Relaxed point defects in WBeNi (Ama2)

Each is one defect in a periodic cell, named by the atoms that it adds and removes. Nearby atoms may have rearranged, and its site needn't be the most stable one. Unless it was free, the lattice is the bulk crystal's, which may come from another functional.

One interstitial H atom (Be12HNi12W12), relaxed in r2SCAN with the lattice free:
37
Lattice="-0.0019 3.9832 -6.8478 0.0031 -3.9869 -6.85 -7.3844 0.0071 9.1324" pbc="T T T"
Ni -1.76 1.342 -9.101
Ni -1.824 -0.673 -7.986
Ni -1.827 -2.659 -6.857
W -0.445 1.308 -6.858
W -3.218 1.308 -6.837
Be -1.826 -0.681 -5.725
Ni -1.831 3.313 -5.712
W -3.211 -2.677 -4.636
W -0.449 -2.672 -4.581
Ni -5.519 -1.338 -4.559
Be -3.671 -0.004 -4.598
Ni -1.83 1.328 -4.569
Ni -1.821 -0.668 -3.425
Ni -5.527 0.668 -3.43
Be -1.822 3.286 -3.445
H -3.254 -2.71 -2.832
W -6.912 -1.308 -2.286
W -4.183 -1.255 -2.272
W -3.21 1.309 -2.295
W -0.438 1.31 -2.292
Ni -5.537 2.649 -2.286
Be -3.689 3.875 -2.271
Be -1.833 -0.675 -1.16
Be -5.532 0.693 -1.154
Ni -5.517 -3.317 -1.148
Ni -5.521 -1.331 0.003
Be -7.367 -0.008 -0.037
Be -3.679 0.001 -0.044
W -6.89 2.68 -0.01
W -4.141 2.672 0.001
Be -5.521 -3.308 1.125
Ni -5.53 0.664 1.139
W -6.904 -1.319 2.276
W -4.145 -1.324 2.266
Be -5.543 0.668 3.404
Be -7.373 0.004 4.534
Be -7.368 0.001 9.098
